Relaxed surfaces of YLi5S4 (P2/m)

Miller indices refer to the conventional cell with roughly a = 7.0 Å, b = 4.0 Å, c = 6.5 Å, beta = 90.3°. A slab's termination, or an adsorbate's site, needn't be the most stable one. Unless it was free, the lattice is the bulk crystal's, which may come from another functional.

A (100) slab (20 Li, 16 S and 4 Y atoms), relaxed in r2SCAN:
40
Lattice="6.4532 0 0 0 7.9428 0 0 0 28.9127" pbc="T T F"
Li 5.907 5.957 8.294
Li 2.409 0.034 8.827
Li 2.409 3.937 8.827
S 4.738 4.04 8.891
S 4.738 7.875 8.891
Li 4.038 1.986 9.816
S 1.428 5.957 9.824
S 1.52 1.986 9.938
Li 3.882 5.957 9.993
Y 6.352 0.022 11.041
Y 6.352 3.95 11.041
Li 2.356 1.986 12.227
S 4.829 1.986 12.178
S 4.829 5.957 12.22
Li 2.332 5.957 12.279
S 1.511 3.974 13.248
S 1.511 7.94 13.248
Li 3.993 0.005 13.411
Li 3.993 3.966 13.411
Li 6.374 1.986 14.447
Li 6.3 5.957 14.466
Li 2.227 3.976 15.502
Li 2.227 7.938 15.502
S 4.709 0.002 15.664
S 4.709 3.969 15.664
Li 3.888 1.986 16.634
S 1.391 1.986 16.692
S 1.392 5.957 16.735
Li 3.864 5.957 16.686
Y 6.321 3.993 17.872
Y 6.321 7.921 17.872
Li 2.338 1.986 18.92
S 4.7 5.957 18.975
S 4.792 1.986 19.088
Li 2.182 5.957 19.097
S 1.482 0.068 20.022
S 1.482 3.903 20.022
Li 3.811 4.005 20.086
Li 3.811 7.909 20.086
Li 0.313 1.986 20.618
